Relaxed surfaces of NiMoO4 (P2/c)

Miller indices refer to the conventional cell with roughly a = 4.6 Å, b = 5.7 Å, c = 4.9 Å, beta = 90.3°. A slab's termination, or an adsorbate's site, needn't be the most stable one. Unless it was free, the lattice is the bulk crystal's, which may come from another functional.

A (320) slab (16 Mo, 16 Ni and 64 O atoms), relaxed in r2SCAN+U:
96
Lattice="4.8709 0 0 -0.1243 19.3863 0 0 0 28.1595" pbc="T T F"
O 2.784 17.474 7.12
O 0.068 18.941 8.067
O 2.719 0.61 8.525
Ni 3.585 2.245 8.546
Mo 3.465 18.077 8.526
O 2.94 10.52 8.6
O 0.521 2.032 8.991
O 4.236 16.534 9.288
O 0.226 11.994 9.524
O 3.067 3.663 9.687
Mo 1.162 0.547 9.781
O 1.892 18.094 9.806
Ni 3.611 14.752 9.862
Mo 3.633 11.104 10.008
O 2.756 13.032 10.051
Ni 1.02 16.472 10.469
O 0.529 14.478 10.588
O 4.425 19.295 10.564
O 4.39 9.539 10.747
O 0.28 5.057 10.867
O 1.985 1.258 11.235
Mo 3.679 4.181 11.254
Ni 3.749 7.747 11.301
O 2.036 11.058 11.263
Mo 1.189 12.874 11.252
O 2.786 15.807 11.342
O 2.842 6.044 11.442
O 4.377 2.64 11.931
Ni 1.166 9.424 11.952
O 4.564 12.189 12.002
O 0.644 7.431 12.071
Ni 3.632 0.659 12.188
O 0.235 17.1 12.185
O 2.09 4.021 12.501
Mo 1.271 5.809 12.719
O 2.629 18.226 12.695
O 2.916 8.695 12.818
O 1.969 13.468 12.762
Ni 1.202 2.259 12.944
Mo 3.566 16.221 12.91
O 0.45 0.308 13.283
O 4.633 5.107 13.374
O 4.372 14.712 13.385
O 0.352 9.934 13.678
Ni 3.621 12.798 13.688
Mo 1.119 18.173 13.746
O 2.843 1.541 13.93
O 2.063 16.175 13.98
O 2.09 6.284 14.229
O 2.745 11.036 14.179
Mo 3.69 9.038 14.414
Ni 1.187 14.413 14.472
O 4.457 17.278 14.482
O 0.3 2.718 14.785
O 0.437 12.5 14.775
O 4.483 7.517 14.876
Ni 3.731 5.566 15.215
Mo 1.242 10.99 15.25
O 1.892 18.516 15.342
Mo 3.662 2.016 15.44
O 2.84 13.743 15.397
O 2.18 8.985 15.465
O 2.843 3.803 15.659
Ni 1.301 7.166 15.971
O 4.573 10.111 15.975
O 4.289 0.394 16.088
O 0.556 5.185 16.228
O 0.245 15.022 16.158
Ni 3.642 17.787 16.207
O 2.091 1.781 16.717
O 2.023 11.404 16.818
Ni 1.184 0.078 16.858
Mo 1.254 3.643 16.906
O 2.948 6.566 16.924
Mo 3.62 14.337 16.907
O 2.772 16.153 16.896
O 4.653 2.768 17.293
O 0.419 17.672 17.413
O 0.383 7.916 17.595
O 4.28 12.733 17.571
Ni 3.788 10.739 17.691
O 2.053 14.179 18.109
Mo 1.175 16.107 18.152
Ni 1.198 12.459 18.298
Mo 3.771 7.278 18.379
O 2.917 9.117 18.353
O 1.866 4.162 18.472
O 4.583 15.217 18.636
O 0.573 10.677 18.872
O 4.412 5.792 19.169
Ni 1.348 5.58 19.614
O 2.214 7.215 19.635
Mo 1.343 9.134 19.634
O 1.869 16.691 19.56
O 4.74 8.27 20.093
O 2.025 9.737 21.04
